Relaxed point defects in SbBiMg4Cu6O12 (P-31m)

Each is one defect in a periodic cell, named by the atoms that it adds and removes. Nearby atoms may have rearranged, and its site needn't be the most stable one. Unless it was free, the lattice is the bulk crystal's, which may come from another functional.

O in place of one Sb atom (Bi4Cu24Mg16O49Sb3, charge -1, atomic moments summing to 2 μB), loosely relaxed in r2SCAN+rVV10:
96
Lattice="10.7789 0 0 5.3894 9.3348 0 0 0 11.4805" pbc="T T T"
Mg 10.753 3.049 0.039
Mg 5.366 6.284 0.044
Mg 7.99 7.83 0.003
Mg 8.151 1.566 0.092
Mg 13.539 7.769 0.088
O 4.572 1.502 0.985
O 7.181 3.208 1.013
O 12.614 3.183 1.024
O 4.404 4.617 1.002
O 9.794 4.714 1
O 7.226 6.148 1.029
O 12.571 6.125 1.013
O 9.964 7.831 0.985
O 12.52 9.333 1.004
O 2.047 -0.001 1.15
O 9.763 1.778 1.171
O 4.371 7.556 1.172
Cu 4.498 1.525 2.816
Cu 1.821 3.153 2.848
Cu 7.201 3.153 2.842
Cu 4.443 4.656 2.833
Cu 9.837 4.666 2.832
Cu 12.585 6.184 2.84
Cu 9.899 7.813 2.817
Cu 12.543 9.331 2.834
Cu 1.962 0.005 2.878
Cu 9.798 1.703 2.896
Cu 7.214 6.172 2.852
Cu 15.182 7.638 2.896
O 7.23 0 4.649
O 4.459 1.605 4.643
O 9.849 7.733 4.643
O 1.857 0.001 4.685
O 9.838 1.62 4.702
O 7.152 3.068 4.664
O 12.543 3.071 4.663
O 4.536 4.671 4.658
O 9.926 4.666 4.659
O 7.153 6.267 4.667
O 12.543 6.268 4.661
O 15.228 7.717 4.701
Bi 5.384 -0.001 5.728
Mg 2.692 1.559 5.733
Mg 8.071 1.558 5.737
Mg 5.382 3.112 5.729
Mg 10.773 3.117 5.746
Bi 8.078 4.669 5.746
Bi 13.469 4.667 5.744
Mg 5.384 6.22 5.747
Mg 10.772 6.225 5.728
Mg 8.082 7.779 5.734
Mg 13.46 7.779 5.738
Bi 10.769 0.003 5.785
O 3.541 0.002 6.798
O 8.865 0.001 6.803
O 6.3 1.603 6.797
O 11.723 1.638 6.809
O 3.621 3.063 6.799
O 8.996 3.071 6.814
O 6.225 4.662 6.805
O 11.617 4.676 6.803
O 9.01 6.273 6.8
O 14.386 6.265 6.814
O 6.333 7.699 6.814
O 11.691 7.731 6.797
Cu 3.658 0.003 8.614
Cu 8.829 0 8.61
Cu 6.329 1.511 8.623
Cu 11.733 1.696 8.616
Cu 3.556 3.122 8.623
Cu 8.924 3.152 8.631
Cu 6.316 4.681 8.63
Cu 11.713 4.668 8.627
Cu 8.941 6.213 8.624
Cu 14.324 6.19 8.633
Cu 6.341 7.632 8.623
Cu 11.723 7.818 8.622
O 3.698 0.001 10.439
O 9.114 0.002 10.425
O 11.691 1.719 10.374
O 6.303 7.615 10.381
O 10.569 0.003 10.48
O 6.311 1.483 10.46
O 3.552 3.16 10.455
O 8.916 3.188 10.458
O 6.346 4.657 10.463
O 11.738 4.68 10.461
O 14.307 6.148 10.461
O 8.94 6.174 10.457
O 11.701 7.852 10.459
Mg 10.776 6.225 11.45
Sb 5.408 0 11.455
Mg 2.596 1.502 11.479
Mg 5.387 3.107 11.451
Sb 8.071 4.683 11.467
Sb 13.462 4.651 11.465

O in place of one Sb atom (Bi4Cu24Mg16O49Sb3, charge -3), loosely relaxed in r2SCAN+rVV10:
96
Lattice="10.7789 0 0 5.3894 9.3348 0 0 0 11.4805" pbc="T T T"
Mg 2.585 1.484 0.024
Mg 7.972 7.852 0.029
Mg 8.16 1.57 0.113
Mg 10.746 3.03 0.059
Mg 5.356 6.306 0.067
Mg 13.547 7.765 0.114
O 7.135 0 0.994
O 4.596 1.515 0.98
O 7.163 3.22 1.007
O 12.609 3.18 1.017
O 4.401 4.6 0.997
O 9.792 4.733 0.993
O 12.55 6.114 1.008
O 7.222 6.152 1.023
O 9.985 7.82 0.981
O 2.073 0.002 1.148
O 9.744 1.8 1.169
O 4.349 7.532 1.17
Cu 4.53 1.556 2.818
Cu 1.788 3.098 2.842
Cu 7.161 3.157 2.841
Cu 4.451 4.631 2.835
Cu 9.849 4.696 2.83
Cu 7.192 6.208 2.849
Cu 12.542 6.176 2.842
Cu 9.924 7.785 2.819
Cu 12.62 9.333 2.827
Cu 1.897 0.01 2.881
Cu 9.825 1.644 2.897
Cu 15.203 7.693 2.898
O 4.463 1.62 4.646
O 9.849 7.718 4.646
O 12.631 9.333 4.646
O 1.89 0.001 4.69
O 9.824 1.645 4.703
O 7.144 3.065 4.665
O 12.541 3.063 4.661
O 4.547 4.664 4.661
O 9.932 4.671 4.659
O 7.151 6.271 4.666
O 12.53 6.273 4.665
O 15.212 7.69 4.703
Bi 5.389 0.001 5.709
Mg 2.693 1.556 5.729
Mg 8.077 1.557 5.733
Mg 5.383 3.112 5.732
Mg 10.772 3.112 5.74
Bi 8.078 4.671 5.728
Bi 13.466 4.663 5.726
Mg 5.382 6.223 5.742
Mg 10.771 6.223 5.731
Mg 8.082 7.781 5.731
Mg 13.465 7.777 5.735
Bi 10.774 0 5.757
O 3.549 0.001 6.8
O 8.842 0.001 6.809
O 6.307 1.611 6.799
O 11.736 1.661 6.812
O 3.626 3.059 6.801
O 8.995 3.076 6.817
O 6.221 4.66 6.804
O 11.608 4.675 6.802
O 9.014 6.275 6.802
O 14.385 6.259 6.818
O 6.347 7.674 6.815
O 11.694 7.723 6.799
Cu 3.665 0.001 8.613
Cu 8.816 0.002 8.611
Cu 6.336 1.516 8.622
Cu 11.747 1.722 8.614
Cu 3.559 3.123 8.623
Cu 8.926 3.157 8.632
Cu 6.307 4.681 8.627
Cu 11.703 4.664 8.625
Cu 8.944 6.217 8.625
Cu 14.328 6.181 8.634
Cu 6.351 7.609 8.619
Cu 11.726 7.816 8.622
O 3.711 0.001 10.435
O 9.101 0.001 10.421
O 11.705 1.739 10.368
O 6.31 7.601 10.374
O 10.551 0.004 10.493
O 6.319 1.483 10.458
O 3.551 3.158 10.455
O 8.91 3.198 10.456
O 6.344 4.661 10.459
O 11.734 4.678 10.457
O 14.3 6.139 10.459
O 8.937 6.181 10.457
O 11.706 7.854 10.457
Mg 5.387 3.111 11.445
Mg 10.776 6.225 11.444
Sb 5.41 0.001 11.468
Sb 13.457 4.648 11.477
Sb 8.068 4.687 11.477

O in place of one Sb atom (Bi4Cu24Mg16O49Sb3, charge -5), loosely relaxed in r2SCAN+rVV10:
96
Lattice="10.7789 0 0 5.3894 9.3348 0 0 0 11.4805" pbc="T T T"
Mg 8.237 1.487 0.013
Sb 2.686 4.64 0.013
Sb 8.082 4.672 0
Sb 10.811 9.332 -0.001
Mg 8.069 7.821 0.082
Mg 13.574 7.775 0.089
Mg 5.334 6.222 0.167
O 4.568 1.497 0.982
O 1.845 3.173 1.028
O 7.182 3.197 0.985
O 4.408 4.559 1.035
O 9.808 4.732 0.976
O 12.556 6.106 1.023
O 7.226 6.173 1.013
O 9.973 7.822 1.003
O 12.518 9.332 1.021
O 9.794 1.779 1.093
O 7.377 9.331 1.065
O 4.303 7.431 1.244
Cu 1.859 0.007 2.82
Cu 4.497 1.573 2.823
Cu 9.826 1.649 2.835
Cu 7.123 3.035 2.819
Cu 9.975 4.703 2.811
Cu 7.122 6.341 2.84
Cu 9.919 7.769 2.839
Cu 12.587 3.135 2.852
Cu 4.451 4.616 2.87
Cu 12.569 6.196 2.865
Cu 12.642 9.332 2.859
Cu 15.151 7.617 2.962
O 1.89 0.02 4.641
O 4.433 1.624 4.646
O 9.815 1.64 4.639
O 7.057 2.923 4.622
O 10.097 4.685 4.615
O 7.047 6.427 4.638
O 1.781 3.062 4.662
O 4.542 4.674 4.686
O 12.556 6.299 4.692
O 9.846 7.714 4.65
O 12.66 9.305 4.678
O 15.177 7.679 4.754
Bi 5.386 0.004 5.72
Bi 10.771 0.013 5.721
Mg 2.689 1.558 5.711
Mg 8.08 1.567 5.747
Mg 10.762 3.121 5.718
Bi 8.075 4.674 5.654
Bi 13.467 4.672 5.749
Mg 8.07 7.784 5.739
Mg 5.389 3.116 5.753
Mg 5.392 6.228 5.799
Mg 10.767 6.222 5.755
Mg 13.462 7.784 5.803
O 3.514 0.027 6.8
O 8.882 0.006 6.845
O 0.955 1.644 6.769
O 6.306 1.612 6.833
O 3.608 3.044 6.812
O 9.055 2.996 6.811
O 6.134 4.662 6.848
O 11.616 4.665 6.831
O 9.05 6.362 6.828
O 11.703 7.725 6.833
O 14.374 6.269 6.862
O 6.331 7.739 6.86
Cu 6.314 1.532 8.641
Cu 0.999 1.701 8.567
Cu 3.583 3.127 8.634
Cu 8.978 3.115 8.605
Cu 11.707 4.662 8.644
Cu 8.961 6.295 8.63
Cu 11.692 7.778 8.649
Cu 8.989 9.332 8.614
Cu 6.228 4.688 8.651
Cu 3.568 6.159 8.671
Cu 6.275 7.808 8.662
Cu 14.328 9.29 8.653
O 1.094 1.89 10.287
O 8.918 3.213 10.428
O 14.36 9.219 10.415
O 9.101 9.304 10.443
O 6.303 1.485 10.472
O 3.614 3.192 10.469
O 6.334 4.718 10.488
O 11.75 4.72 10.472
O 3.564 6.118 10.496
O 8.903 6.211 10.469
O 6.117 7.78 10.489
O 11.674 7.829 10.484
O 5.532 8.97 10.968
Mg 2.602 1.502 11.452
Mg 10.785 3.007 11.462
Mg 5.403 3.101 11.461
Mg 10.784 6.225 11.462

O in place of one Sb atom (Bi4Cu24Mg16O49Sb3, charge -7, atomic moments summing to 1.9 μB), loosely relaxed in r2SCAN+rVV10:
96
Lattice="10.7789 0 0 5.3894 9.3348 0 0 0 11.4805" pbc="T T T"
Mg 2.662 1.495 0.046
Mg 10.829 2.956 0.008
Mg 5.443 3.132 0.01
Sb 2.74 4.658 0.001
Sb 8.135 4.686 0.014
Mg 10.828 6.212 0.011
Mg 5.443 6.357 0.024
Mg 8.013 7.852 0.024
Mg 8.191 1.574 0.088
Mg 13.609 7.765 0.113
O 7.152 -0.001 0.992
O 4.632 1.526 0.993
O 1.905 3.208 1.047
O 7.227 3.205 1.022
O 4.463 4.644 1.008
O 9.861 4.696 1.014
O 12.618 6.137 1.01
O 10.023 7.82 0.992
O 9.804 1.738 1.11
O 7.297 6.135 1.058
O 4.432 7.578 1.133
O 2.146 0.006 1.157
Cu 7.244 0 2.819
Cu 4.496 1.592 2.824
Cu 4.523 4.662 2.846
Cu 12.534 6.21 2.843
Cu 9.883 7.747 2.824
Cu 9.848 1.584 2.859
Cu 1.803 3.1 2.866
Cu 7.16 3.124 2.858
Cu 9.906 4.667 2.852
Cu 7.195 6.218 2.881
Cu 4.472 7.714 2.878
Cu 7.281 9.331 2.885
O 4.387 1.67 4.629
O 12.467 6.322 4.645
O 9.771 7.648 4.63
O 12.664 9.326 4.616
O 9.813 1.604 4.671
O 7.094 3 4.662
O 12.474 2.979 4.663
O 9.969 4.643 4.661
O 4.6 4.669 4.654
O 7.098 6.315 4.682
O 15.21 7.696 4.683
O 7.233 9.318 4.692
Mg 2.66 1.543 5.733
Mg 8.052 1.545 5.704
Mg 5.357 3.109 5.742
Mg 10.747 3.094 5.741
Mg 10.742 6.204 5.736
Mg 8.051 7.768 5.744
Mg 13.437 7.758 5.685
Bi 10.739 9.325 5.716
Bi 13.445 4.65 5.771
Bi 8.056 4.655 5.815
Mg 5.36 6.212 5.753
Bi 16.134 9.324 5.788
O 11.707 1.639 6.826
O 6.334 1.655 6.835
O 3.639 2.95 6.85
O 14.408 6.371 6.84
O 6.315 7.676 6.84
O 11.723 7.655 6.836
O 8.82 9.327 6.832
O 14.172 9.306 6.767
O 9.036 2.926 6.851
O 6.081 4.658 6.874
O 11.485 4.653 6.856
O 9.042 6.375 6.862
Cu 13.781 9.206 8.534
Cu 3.568 0.007 8.633
Cu 6.298 1.584 8.639
Cu 1.079 1.708 8.621
Cu 9.004 3.085 8.648
Cu 14.355 6.247 8.638
Cu 6.393 7.649 8.641
Cu 11.717 7.727 8.639
Cu 3.615 3.046 8.658
Cu 6.255 4.669 8.674
Cu 11.643 4.662 8.658
Cu 9.015 6.282 8.669
O 9.888 0.51 9.626
O 8.678 0.002 10.363
O 1.18 1.853 10.357
O 6.483 7.531 10.376
O 3.757 0.001 10.451
O 6.289 1.518 10.474
O 3.667 3.205 10.488
O 8.959 3.207 10.472
O 6.404 4.64 10.503
O 11.792 4.713 10.486
O 3.572 6.15 10.462
O 9.041 6.159 10.5
O 11.7 7.831 10.474
Sb 5.436 0.004 11.475

O in place of one Sb atom (Bi4Cu24Mg16O49Sb3, charge -2, atomic moments summing to 1 μB), loosely relaxed in r2SCAN+rVV10:
96
Lattice="10.7789 0 0 5.3894 9.3348 0 0 0 11.4805" pbc="T T T"
Mg 2.593 1.498 0.009
Mg 7.982 7.839 0.013
Mg 8.156 1.568 0.104
Mg 10.751 3.041 0.051
Mg 5.361 6.294 0.056
Mg 13.545 7.767 0.103
O 7.134 -0.001 1.001
O 4.58 1.508 0.982
O 7.173 3.213 1.011
O 12.612 3.182 1.021
O 4.403 4.61 0.999
O 9.794 4.723 0.997
O 12.561 6.122 1.011
O 7.224 6.152 1.026
O 9.971 7.827 0.982
O 2.053 0.003 1.146
O 9.757 1.786 1.171
O 4.364 7.548 1.171
Cu 4.52 1.55 2.817
Cu 12.59 3.14 2.847
Cu 7.167 3.155 2.842
Cu 4.452 4.633 2.834
Cu 9.847 4.692 2.832
Cu 12.548 6.18 2.842
Cu 9.92 7.788 2.818
Cu 12.584 9.332 2.833
Cu 1.903 0.009 2.874
Cu 9.827 1.645 2.895
Cu 7.206 6.183 2.851
Cu 15.208 7.692 2.896
O 4.46 1.611 4.645
O 9.85 7.726 4.645
O 1.864 0.001 4.685
O 9.836 1.623 4.703
O 7.147 3.065 4.665
O 12.541 3.066 4.664
O 4.54 4.667 4.66
O 9.929 4.668 4.66
O 7.152 6.268 4.667
O 12.535 6.271 4.665
O 15.224 7.712 4.702
O 12.627 9.334 4.651
Bi 5.385 0 5.715
Mg 2.692 1.556 5.728
Mg 8.074 1.558 5.735
Mg 5.381 3.111 5.732
Mg 10.772 3.114 5.741
Bi 8.077 4.668 5.733
Bi 13.467 4.667 5.731
Mg 5.382 6.221 5.741
Mg 10.771 6.223 5.731
Mg 8.082 7.78 5.728
Mg 13.463 7.777 5.736
Bi 16.16 9.334 5.78
O 3.543 0.001 6.798
O 8.854 0.001 6.808
O 0.95 1.647 6.811
O 6.303 1.604 6.798
O 3.621 3.062 6.799
O 8.996 3.072 6.814
O 6.223 4.661 6.804
O 11.614 4.674 6.802
O 9.01 6.274 6.799
O 14.386 6.262 6.815
O 6.341 7.686 6.814
O 11.692 7.729 6.798
Cu 3.66 0.003 8.614
Cu 8.821 0.001 8.613
Cu 6.331 1.513 8.623
Cu 11.74 1.708 8.616
Cu 3.556 3.124 8.622
Cu 8.928 3.152 8.632
Cu 6.312 4.682 8.628
Cu 11.71 4.665 8.626
Cu 8.942 6.213 8.623
Cu 14.326 6.185 8.633
Cu 6.347 7.621 8.62
Cu 11.723 7.819 8.623
O 3.703 0.002 10.438
O 9.107 0 10.425
O 11.699 1.73 10.372
O 6.305 7.61 10.377
O 10.562 0.002 10.483
O 6.314 1.483 10.459
O 3.551 3.162 10.455
O 8.915 3.192 10.458
O 6.346 4.66 10.461
O 11.737 4.68 10.459
O 14.305 6.145 10.46
O 8.938 6.176 10.456
O 11.704 7.854 10.459
Mg 5.387 3.11 11.447
Mg 10.776 6.226 11.447
Sb 5.409 0.001 11.464
Sb 8.07 4.684 11.473
Sb 13.459 4.652 11.473

O in place of one Sb atom (Bi4Cu24Mg16O49Sb3, charge -6, atomic moments summing to 1 μB), loosely relaxed in r2SCAN+rVV10:
96
Lattice="10.7789 0 0 5.3894 9.3348 0 0 0 11.4805" pbc="T T T"
Mg 2.663 1.495 0.047
Mg 10.826 2.956 0.009
Mg 5.44 3.13 0.009
Sb 2.739 4.657 0.003
Sb 8.133 4.686 0.013
Mg 10.826 6.214 0.007
Mg 5.44 6.356 0.023
Mg 8.014 7.852 0.023
Mg 8.189 1.574 0.091
Mg 13.609 7.766 0.112
O 4.634 1.523 1.001
O 1.901 3.205 1.045
O 7.224 3.206 1.022
O 4.46 4.641 1.014
O 9.859 4.699 1.015
O 12.615 6.137 1.01
O 10.025 7.822 0.999
O 12.542 9.334 0.994
O 9.802 1.74 1.119
O 7.293 6.138 1.053
O 4.43 7.575 1.139
O 2.143 0.006 1.16
Cu 4.502 1.581 2.833
Cu 12.538 6.204 2.841
Cu 9.892 7.759 2.832
Cu 12.629 9.332 2.822
Cu 9.842 1.595 2.866
Cu 1.802 3.101 2.862
Cu 7.161 3.127 2.855
Cu 4.513 4.663 2.85
Cu 9.905 4.666 2.85
Cu 7.189 6.231 2.873
Cu 4.463 7.702 2.882
Cu 7.292 9.332 2.887
O 4.408 1.646 4.645
O 12.479 6.297 4.649
O 9.793 7.671 4.646
O 12.63 9.323 4.623
O 9.811 1.613 4.678
O 7.097 3.011 4.663
O 12.493 3.004 4.663
O 9.961 4.648 4.664
O 4.579 4.665 4.665
O 7.106 6.303 4.679
O 15.204 7.686 4.689
O 7.248 9.319 4.695
Mg 2.663 1.543 5.735
Mg 8.052 1.543 5.707
Mg 5.359 3.105 5.745
Mg 10.749 3.093 5.742
Mg 10.745 6.205 5.738
Mg 8.052 7.77 5.748
Mg 13.437 7.759 5.688
Bi 10.741 9.325 5.72
Bi 13.444 4.649 5.761
Bi 8.06 4.655 5.79
Mg 5.362 6.216 5.756
Bi 16.137 9.324 5.791
O 6.312 1.633 6.824
O 11.714 1.653 6.823
O 3.628 2.986 6.842
O 9.018 2.967 6.847
O 11.525 4.657 6.845
O 14.389 6.331 6.836
O 6.32 7.667 6.841
O 11.7 7.676 6.823
O 8.857 9.329 6.829
O 14.16 9.305 6.769
O 6.12 4.653 6.861
O 9.031 6.338 6.853
Cu 13.781 9.206 8.538
Cu 3.57 0.01 8.635
Cu 6.29 1.574 8.635
Cu 1.088 1.725 8.618
Cu 14.341 6.228 8.639
Cu 6.397 7.642 8.642
Cu 11.709 7.741 8.634
Cu 3.606 3.059 8.657
Cu 9.001 3.092 8.651
Cu 6.272 4.667 8.669
Cu 11.656 4.66 8.655
Cu 9.001 6.256 8.665
O 9.89 0.517 9.625
O 8.689 0.005 10.362
O 1.177 1.848 10.354
O 6.478 7.536 10.375
O 3.755 0.001 10.451
O 6.287 1.515 10.469
O 3.663 3.203 10.486
O 8.959 3.204 10.474
O 6.402 4.639 10.498
O 11.792 4.712 10.483
O 3.57 6.15 10.462
O 9.038 6.158 10.496
O 11.699 7.835 10.468
Sb 5.436 0.004 11.477

Cu in place of one O atom (Bi4Cu25Mg16O47Sb4, charge +1), relaxed in r2SCAN+rVV10:
96
Lattice="10.7789 0 0 5.3894 9.3348 0 0 0 11.4805" pbc="T T T"
Mg 2.657 1.553 0.041
Mg 5.365 3.116 0.008
Sb 8.057 4.669 0.028
Sb 13.448 4.661 0.026
Sb 10.748 9.33 0.016
Mg 8.047 7.778 0.052
O 1.624 0.005 1.048
O 4.515 1.501 1.039
O 9.861 1.486 0.966
O 7.198 3.161 1.018
O 12.577 3.166 1.045
O 4.399 4.672 1.031
O 9.79 4.658 1.027
O 12.586 6.169 1.014
O 9.917 7.817 1.032
O 15.255 7.847 0.963
O 12.486 9.331 1.008
O 7.189 6.164 1.051
Cu 0.987 0.073 2.838
Cu 9.802 1.613 2.797
Cu 12.538 6.236 2.847
Cu 15.226 7.735 2.794
Cu 4.508 1.65 2.869
Cu 1.848 3.04 2.886
Cu 7.166 3.1 2.851
Cu 4.469 4.634 2.859
Cu 9.867 4.716 2.856
Cu 7.236 6.291 2.893
Cu 9.993 7.606 2.86
Cu 12.51 9.33 2.853
Cu 8.458 9.224 3.779
O 9.803 1.718 4.599
O 4.425 7.626 4.595
O 7.224 0.002 4.671
O 4.349 1.531 4.7
O 1.827 3.022 4.71
O 7.132 3.04 4.665
O 4.573 4.649 4.67
O 9.965 4.692 4.669
O 7.218 6.317 4.718
O 12.524 6.295 4.663
O 9.737 7.805 4.694
Bi 0.134 0.003 5.436
Mg 8.145 1.537 5.739
Bi 8.105 4.629 5.721
Bi 13.492 4.705 5.722
Mg 13.537 7.801 5.733
Bi 5.427 0.004 5.825
Mg 5.412 3.137 5.769
Mg 10.794 3.096 5.755
Mg 5.405 6.243 5.756
Mg 10.805 6.197 5.773
Mg 2.738 1.692 6.024
Mg 8.124 7.635 6.055
O 9.123 0.002 6.671
O 3.488 0 6.845
O 0.924 1.571 6.783
O 6.348 1.633 6.834
O 9.022 3.061 6.815
O 11.666 4.648 6.819
O 6.277 4.689 6.819
O 3.631 6.276 6.813
O 11.739 7.704 6.827
O 6.305 7.768 6.788
O 3.704 3.169 6.87
O 9.098 6.16 6.875
Cu 9.183 0.005 8.511
Cu 0.863 1.466 8.601
Cu 6.235 1.569 8.645
Cu 8.952 3.17 8.63
Cu 6.326 4.67 8.643
Cu 11.719 4.667 8.64
Cu 3.571 6.163 8.629
Cu 11.629 7.767 8.638
Cu 6.253 7.872 8.606
Cu 3.455 0.002 8.684
Cu 3.625 3.223 8.684
Cu 9.012 6.098 8.687
O 9.033 0 10.375
O 11.625 1.496 10.45
O 6.202 1.492 10.476
O 3.53 3.166 10.513
O 8.914 3.191 10.469
O 6.339 4.673 10.488
O 11.731 4.658 10.484
O 14.306 6.141 10.469
O 8.915 6.165 10.513
O 6.241 7.838 10.455
O 11.598 7.842 10.468
O 9.001 9.331 10.527
Sb 10.732 -0.001 11.412
Mg 8.048 1.553 11.43
Mg 13.44 7.778 11.43
Mg 10.751 3.11 11.469
Mg 5.363 6.222 11.472
Mg 10.756 6.214 11.476

Cu in place of one Mg atom (Bi4Cu25Mg15O48Sb4, charge -1), relaxed in r2SCAN+rVV10:
96
Lattice="10.7789 0 0 5.3894 9.3348 0 0 0 11.4805" pbc="T T T"
Sb 5.388 9.331 -0.001
O 9.877 1.431 1.031
O 4.527 1.492 1.005
O 1.895 3.171 1.024
O 7.215 3.171 1.014
O 4.428 4.673 1.005
O 9.78 4.714 1.023
O 7.214 6.165 1.006
O 12.614 6.17 1.01
O 4.527 7.827 1.005
O 9.915 7.841 1.007
O 7.118 9.329 1.012
O 12.501 9.331 1.006
Cu 4.495 1.543 2.845
Cu 4.461 4.668 2.845
Cu 7.194 6.212 2.845
Cu 12.593 6.219 2.847
Cu 4.503 7.791 2.844
Cu 9.892 7.794 2.846
Cu 7.16 9.331 2.85
Cu 12.555 9.331 2.846
Cu 9.874 1.51 2.857
Cu 1.836 3.125 2.851
Cu 7.198 3.123 2.851
Cu 9.832 4.685 2.852
O 7.25 0 4.661
O 4.461 1.61 4.661
O 9.85 1.613 4.668
O 1.761 3.052 4.663
O 7.155 3.055 4.666
O 4.561 4.667 4.66
O 9.943 4.668 4.664
O 7.156 6.277 4.661
O 12.545 6.283 4.662
O 4.461 7.722 4.66
O 9.852 7.724 4.662
O 7.253 9.333 4.664
Bi 5.393 0 5.734
Mg 2.696 1.556 5.737
Mg 8.085 1.554 5.739
Mg 5.39 3.11 5.736
Mg 10.781 3.112 5.736
Bi 2.696 4.665 5.735
Bi 8.086 4.668 5.737
Mg 5.391 6.223 5.735
Mg 10.78 6.221 5.735
Mg 8.086 7.777 5.736
Mg 13.475 7.779 5.736
Bi 5.39 9.332 5.737
O 3.533 -0.001 6.81
O 0.931 1.609 6.809
O 6.319 1.609 6.812
O 3.63 3.053 6.811
O 9.016 3.057 6.806
O 6.224 4.667 6.812
O 11.611 4.664 6.807
O 3.628 6.281 6.811
O 9.015 6.279 6.811
O 6.323 7.722 6.812
O 11.71 7.722 6.811
O 14.307 9.333 6.81
Cu 3.617 0.001 8.626
Cu 0.888 1.509 8.622
Cu 6.273 1.539 8.628
Cu 3.595 3.128 8.626
Cu 8.946 3.134 8.619
Cu 6.304 4.671 8.629
Cu 11.711 4.692 8.62
Cu 3.581 6.198 8.627
Cu 8.966 6.202 8.625
Cu 6.281 7.789 8.629
Cu 11.668 7.79 8.627
Cu 14.391 9.334 8.625
O 8.883 3.171 10.446
O 11.782 4.732 10.446
O 0.886 1.445 10.451
O 6.248 1.493 10.469
O 3.565 3.173 10.464
O 6.35 4.672 10.469
O 3.568 6.166 10.468
O 8.942 6.166 10.463
O 6.252 7.832 10.468
O 11.64 7.842 10.466
O 9.054 9.334 10.467
O 14.438 9.329 10.462
Mg 2.685 1.559 11.476
Mg 8.089 1.559 11.477
Mg 5.39 3.113 11.479
Cu 10.772 3.109 11.477
Sb 2.695 4.67 11.477
Sb 8.08 4.665 11.477
Mg 5.39 6.223 11.477
Mg 10.778 6.214 11.477
Mg 8.082 7.778 11.477
Mg 13.475 7.778 11.475
Sb 10.778 9.333 11.477

Cu in place of one Bi atom (Bi3Cu25Mg16O48Sb4, charge -2, atomic moments summing to 1.9 μB), relaxed in r2SCAN+rVV10:
96
Lattice="10.7789 0 0 5.3894 9.3348 0 0 0 11.4805" pbc="T T T"
O 4.529 1.493 1.01
O 9.919 1.487 1.018
O 1.83 3.167 1.001
O 7.22 3.173 1.01
O 4.419 4.664 1.009
O 9.809 4.668 1.009
O 7.22 6.164 1.003
O 12.61 6.159 1.01
O 4.529 7.844 1.018
O 9.919 7.839 1.009
O 7.109 9.334 1.019
O 12.509 9.333 1
Cu 1.798 3.105 2.847
Cu 7.186 6.224 2.849
Cu 12.578 9.329 2.847
Cu 1.658 0 2.888
Cu 9.948 1.435 2.887
Cu 4.502 1.524 2.859
Cu 7.208 3.137 2.859
Cu 4.454 4.668 2.859
Cu 9.844 4.661 2.859
Cu 12.597 6.199 2.86
Cu 9.897 7.81 2.859
Cu 15.335 7.896 2.887
O 9.905 1.509 4.681
O 4.443 1.598 4.675
O 7.172 3.048 4.675
O 1.777 3.076 4.661
O 9.94 4.645 4.674
O 4.551 4.684 4.675
O 7.166 6.255 4.663
O 12.56 6.284 4.676
O 9.833 7.734 4.675
O 15.293 7.822 4.681
O 7.133 9.334 4.682
O 12.612 9.332 4.662
Bi 5.386 -0.001 5.737
Mg 2.581 1.488 5.738
Mg 8.198 1.488 5.736
Mg 10.777 2.977 5.736
Mg 5.389 3.11 5.737
Bi 2.694 4.666 5.737
Bi 8.086 4.666 5.738
Mg 10.776 6.22 5.737
Mg 5.388 6.354 5.738
Mg 7.969 7.844 5.739
Mg 13.586 7.842 5.737
Cu 5.388 9.333 5.736
O 0.873 1.509 6.793
O 6.333 1.596 6.799
O 3.606 3.047 6.799
O 9 3.076 6.812
O 11.616 4.646 6.799
O 6.227 4.686 6.799
O 3.61 6.253 6.812
O 8.994 6.284 6.801
O 11.723 7.734 6.798
O 6.261 7.822 6.792
O 8.945 9.333 6.812
O 14.422 9.332 6.793
Cu 3.592 0.001 8.627
Cu 9.119 -0.001 8.586
Cu 0.829 1.437 8.587
Cu 6.271 1.522 8.615
Cu 3.569 3.135 8.615
Cu 8.984 3.106 8.626
Cu 6.322 4.674 8.615
Cu 11.713 4.663 8.615
Cu 8.958 6.197 8.616
Cu 14.37 6.223 8.627
Cu 11.664 7.81 8.614
Cu 6.219 7.895 8.586
O 3.66 0 10.475
O 9.059 0 10.455
O 0.859 1.488 10.456
O 6.249 1.495 10.464
O 3.558 3.175 10.464
O 8.948 3.17 10.473
O 6.359 4.666 10.465
O 11.748 4.669 10.465
O 3.558 6.164 10.474
O 8.947 6.16 10.465
O 6.249 7.845 10.455
O 11.638 7.84 10.464
Sb 5.39 0 11.478
Mg 2.687 1.551 11.477
Mg 8.091 1.551 11.477
Mg 5.389 3.111 11.477
Mg 10.778 3.102 11.477
Sb 2.693 4.665 11.478
Sb 8.083 4.668 11.478
Mg 5.39 6.231 11.478
Mg 10.778 6.222 11.477
Mg 8.076 7.782 11.478
Mg 13.48 7.782 11.476
Sb 5.39 9.333 11.478
